Relaxed crystal structures

Cs2PtBr2Cl4 (I4/mmm), relaxed in HSEsol:
{"group": "I4/mmm", "cell": {"a": 7.447, "c": 10.068}, "sites": [["Cs", "4d", 0, 0.5, 0.25], ["Pt", "2a", 0, 0, 0], ["Br", "4e", 0, 0, 0.2439], ["Cl", "8h", 0.2192, 0.2192, 0]]}

Cs7NaPt4Br8Cl16 (Cmm2), relaxed in HSEsol:
{"group": "Cmm2", "cell": {"a": 14.609, "b": 14.862, "c": 10.182}, "sites": [["Na", "2a", 0, 0, 0.3537], ["Cs", "2a", 0, 0, 0.7748], ["Cs", "2b", 0, 0.5, 0.2489], ["Cs", "2b", 0, 0.5, 0.75], ["Cs", "4c", 0.25, 0.25, 0.247], ["Cs", "4c", 0.25, 0.25, 0.7528], ["Pt", "4e", 0, 0.2524, 0.0012], ["Pt", "4d", 0.2418, 0, 0.4999], ["Br", "4e", 0, 0.2485, 0.242], ["Br", "4e", 0, 0.2534, 0.76], ["Br", "4d", 0.2333, 0, 0.2596], ["Br", "4d", 0.2484, 0, 0.7411], ["Cl", "8f", 0.112, 0.1432, -0.0003], ["Cl", "8f", 0.1117, 0.3626, 0.0027], ["Cl", "8f", 0.1288, 0.1089, 0.504], ["Cl", "8f", 0.3538, 0.1094, 0.4951]]}

Cs7CuPt4Br8Cl16 (Cmm2), relaxed in HSEsol:
{"group": "Cmm2", "cell": {"a": 14.523, "b": 15.01, "c": 10.338}, "sites": [["Cu", "2a", 0, 0, 0.4759], ["Cs", "2a", 0, 0, 0.8113], ["Cs", "2b", 0, 0.5, 0.2467], ["Cs", "2b", 0, 0.5, 0.75], ["Cs", "4c", 0.25, 0.25, 0.2462], ["Cs", "4c", 0.25, 0.25, 0.7561], ["Pt", "4e", 0, 0.2581, 0.0002], ["Pt", "4d", 0.2403, 0, 0.4995], ["Br", "4e", 0, 0.2593, 0.237], ["Br", "4e", 0, 0.2537, 0.7621], ["Br", "4d", 0.2406, 0, 0.2629], ["Br", "4d", 0.2429, 0, 0.7379], ["Cl", "8f", 0.1135, 0.1507, 0.0032], ["Cl", "8f", 0.1126, 0.3669, -0.0025], ["Cl", "8f", 0.1237, 0.1051, 0.4988], ["Cl", "8f", 0.3523, 0.1085, 0.4997]]}

Cs7LiPt4Br8Cl16 (Cmm2), relaxed in HSEsol:
{"group": "Cmm2", "cell": {"a": 14.501, "b": 14.976, "c": 10.289}, "sites": [["Li", "2a", 0, 0, 0.4353], ["Cs", "2a", 0, 0, 0.7989], ["Cs", "2b", 0, 0.5, 0.247], ["Cs", "2b", 0, 0.5, 0.7493], ["Cs", "4c", 0.25, 0.25, 0.2462], ["Cs", "4c", 0.25, 0.25, 0.7545], ["Pt", "4e", 0, 0.2567, 0.0001], ["Pt", "4d", 0.2388, 0, 0.5], ["Br", "4e", 0, 0.2567, 0.2382], ["Br", "4e", 0, 0.2539, 0.761], ["Br", "4d", 0.2355, 0, 0.2623], ["Br", "4d", 0.2444, 0, 0.7392], ["Cl", "8f", 0.1133, 0.1487, 0.0017], ["Cl", "8f", 0.1127, 0.3659, -0.0013], ["Cl", "8f", 0.1229, 0.1065, 0.5022], ["Cl", "8f", 0.3511, 0.1086, 0.4975]]}

Cs7LiPt4Br8Cl16 (Cmm2), relaxed in r2SCAN:
{"group": "Cmm2", "cell": {"a": 14.697, "b": 15.151, "c": 10.365}, "sites": [["Li", "2a", 0, 0, 0.4334], ["Cs", "2a", 0, 0, 0.796], ["Cs", "2b", 0, 0.5, 0.2475], ["Cs", "2b", 0, 0.5, 0.7493], ["Cs", "4c", 0.25, 0.25, 0.2468], ["Cs", "4c", 0.25, 0.25, 0.7533], ["Pt", "4e", 0, 0.256, 0.0005], ["Pt", "4d", 0.2392, 0, 0.4994], ["Br", "4e", 0, 0.2554, 0.2403], ["Br", "4e", 0, 0.2536, 0.7595], ["Br", "4d", 0.2355, 0, 0.26], ["Br", "4d", 0.2447, 0, 0.7405], ["Cl", "8f", 0.1132, 0.1478, 0.0019], ["Cl", "8f", 0.1127, 0.3655, -0.0008], ["Cl", "8f", 0.1231, 0.1066, 0.5016], ["Cl", "8f", 0.3516, 0.1088, 0.497]]}

Cs7LiPt4Br8Cl16 (P2), relaxed in HSEsol:
{"group": "P2", "cell": {"a": 10.467, "b": 10.657, "c": 9.982, "beta": 90.94}, "sites": [["Li", "1a", 0, 0.4263, 0], ["Cs", "1a", 0, 0.7814, 0], ["Cs", "1b", 0, 0.2429, 0.5], ["Cs", "1b", 0, 0.7563, 0.5], ["Cs", "1c", 0.5, 0.2461, 0], ["Cs", "1c", 0.5, 0.7568, 0], ["Cs", "1d", 0.5, 0.2473, 0.5], ["Cs", "1d", 0.5, 0.751, 0.5], ["Pt", "2e", 0.2457, 0.4986, 0.243], ["Pt", "2e", 0.2532, 0.0001, 0.7456], ["Br", "2e", 0.2412, 0.4958, 0.9965], ["Br", "2e", 0.2447, 0.5007, 0.488], ["Br", "2e", 0.254, 0.005, 0.991], ["Br", "2e", 0.2528, 0.997, 0.4993], ["Cl", "2e", 0.0242, 0.4955, 0.2336], ["Cl", "2e", 0.4653, 0.5012, 0.2467], ["Cl", "2e", 0.2481, 0.2827, 0.2457], ["Cl", "2e", 0.2443, 0.7159, 0.2421], ["Cl", "2e", 0.033, 0.001, 0.7416], ["Cl", "2e", 0.4742, 0.9985, 0.7486], ["Cl", "2e", 0.2554, 0.2164, 0.742], ["Cl", "2e", 0.2513, 0.7828, 0.7495]]}

Cs7CuPt4Br8Cl16 (Cm), relaxed in HSEsol:
{"group": "Cm", "cell": {"a": 14.492, "b": 15.346, "c": 10.445, "beta": 92.19}, "sites": [["Cu", "2a", 0.0017, 0, 0.4104], ["Cs", "2a", 0.9924, 0, 0.8305], ["Cs", "2a", 0.5052, 0, 0.2486], ["Cs", "2a", 0.4821, 0, 0.7564], ["Cs", "4b", 0.2591, 0.2445, 0.2408], ["Cs", "4b", 0.2456, 0.2508, 0.7481], ["Pt", "4b", 0.0021, 0.265, 0.0005], ["Pt", "2a", 0.236, 0, 0.4796], ["Pt", "2a", 0.7837, 0, 0.5173], ["Br", "4b", 0.0077, 0.2635, 0.2353], ["Br", "4b", -0.0026, 0.2645, 0.765], ["Br", "2a", 0.2494, 0, 0.2469], ["Br", "2a", 0.2254, 0, 0.7147], ["Br", "2a", 0.8542, 0, 0.305], ["Br", "2a", 0.7293, 0, 0.7362], ["Cl", "4b", 0.115, 0.1591, 0.0001], ["Cl", "4b", 0.8877, 0.1602, -0.0004], ["Cl", "4b", 0.1153, 0.371, 0.002], ["Cl", "4b", 0.8888, 0.3711, -0.0002], ["Cl", "4b", 0.1196, 0.1025, 0.4592], ["Cl", "4b", 0.3485, 0.1062, 0.4979], ["Cl", "4b", 0.8889, 0.1069, 0.5743], ["Cl", "4b", 0.6764, 0.1059, 0.4603]]}

Cs7Pt4AuBr8Cl16 (Cmm2), relaxed in HSEsol:
{"group": "Cmm2", "cell": {"a": 14.778, "b": 14.972, "c": 10.305}, "sites": [["Au", "2a", 0, 0, 0.4705], ["Cs", "2a", 0, 0, 0.8097], ["Cs", "2b", 0, 0.5, 0.2469], ["Cs", "2b", 0, 0.5, 0.7521], ["Cs", "4c", 0.25, 0.25, 0.2441], ["Cs", "4c", 0.25, 0.25, 0.7579], ["Pt", "4e", 0, 0.2562, 0.0005], ["Pt", "4d", 0.2495, 0, 0.4986], ["Br", "4e", 0, 0.2582, 0.2381], ["Br", "4e", 0, 0.2514, 0.7616], ["Br", "4d", 0.2522, 0, 0.2612], ["Br", "4d", 0.2459, 0, 0.7376], ["Cl", "8f", 0.1119, 0.1488, 0.0042], ["Cl", "8f", 0.1108, 0.3651, -0.0027], ["Cl", "8f", 0.1372, 0.1074, 0.4938], ["Cl", "8f", 0.3591, 0.109, 0.5024]]}

Cs7LiPt4Br8Cl16 (P-4m2), relaxed in HSEsol:
{"group": "P-4m2", "cell": {"a": 14.665, "c": 10.354}, "sites": [["Li", "2g", 0, 0.5, 0.1834], ["Cs", "2g", 0, 0.5, 0.5433], ["Cs", "1a", 0, 0, 0], ["Cs", "1b", 0.5, 0.5, 0], ["Cs", "1c", 0.5, 0.5, 0.5], ["Cs", "1d", 0, 0, 0.5], ["Cs", "4h", 0.2466, 0.2466, 0], ["Cs", "4i", 0.2468, 0.2468, 0.5], ["Pt", "4k", 0.24, 0.5, 0.2489], ["Pt", "4j", 0.247, 0, 0.2497], ["Br", "4k", 0.2392, 0.5, 0.0127], ["Br", "4k", 0.244, 0.5, 0.4867], ["Br", "4j", 0.2479, 0, 0.0133], ["Br", "4j", 0.2491, 0, 0.4872], ["Cl", "8l", 0.1247, 0.3919, 0.2492], ["Cl", "8l", 0.3516, 0.3895, 0.2482], ["Cl", "8l", 0.3565, 0.1129, 0.2484], ["Cl", "8l", 0.1356, 0.1116, 0.2507]]}

Cs7LiPt4Br8Cl16 (Cm), relaxed in HSEsol:
{"group": "Cm", "cell": {"a": 14.908, "b": 14.642, "c": 10.127, "beta": 90.56}, "sites": [["Li", "2a", 0.0797, 0, 0.1441], ["Cs", "2a", 0.9954, 0, 0.7288], ["Cs", "2a", 0.5014, 0, 0.251], ["Cs", "2a", 0.5005, 0, 0.7496], ["Cs", "4b", 0.2531, 0.2552, 0.2524], ["Cs", "4b", 0.2502, 0.2515, 0.7476], ["Pt", "4b", 0.0006, 0.2423, 0.0012], ["Pt", "2a", 0.2486, 0, 0.4945], ["Pt", "2a", 0.7442, 0, 0.5027], ["Br", "4b", 0.0021, 0.237, 0.2427], ["Br", "4b", 0.0003, 0.2475, 0.7583], ["Br", "2a", 0.2435, 0, 0.2505], ["Br", "2a", 0.2518, 0, 0.7354], ["Br", "2a", 0.7457, 0, 0.2609], ["Br", "2a", 0.7449, 0, 0.7456], ["Cl", "4b", 0.1092, 0.1281, -0.0011], ["Cl", "4b", 0.8907, 0.132, -0.0035], ["Cl", "4b", 0.1111, 0.3534, 0.0047], ["Cl", "4b", 0.8932, 0.3547, 0.0036], ["Cl", "4b", 0.1399, 0.1117, 0.4962], ["Cl", "4b", 0.3589, 0.1112, 0.493], ["Cl", "4b", 0.8531, 0.1117, 0.5044], ["Cl", "4b", 0.6345, 0.1118, 0.5009]]}
